Relaxed structures from a DFT study of a free-standing 0.78 nm thick (001) film of MoSi2 (I4/mmm); 6 atomic layers, both faces Si-terminated and cut 1.29 Å above the next Mo layer

They can include metastable forms, forms that only their symmetry keeps from distorting, and reference structures, such as a clean host or a free molecule. Many lattices were held, and may come from another functional.

A film (2 Mo and 4 Si atoms), relaxed in PBEsol:
6
Lattice="3.2033 0 0 0 3.2033 0 0 0 21.5" pbc="T T F"
Si 1.602 1.602 7.622
Mo 0 0 8.828
Si 1.602 1.602 10.125
Si 0 0 11.375
Mo 1.602 1.602 12.672
Si 0 0 13.878

A film (2 Mo and 4 Si atoms), relaxed in r2SCAN:
6
Lattice="3.2033 0 0 0 3.2033 0 0 0 21.5" pbc="T T F"
Si 1.602 1.602 7.624
Mo 0 0 8.827
Si 1.602 1.602 10.123
Si 0 0 11.377
Mo 1.602 1.602 12.673
Si 0 0 13.876
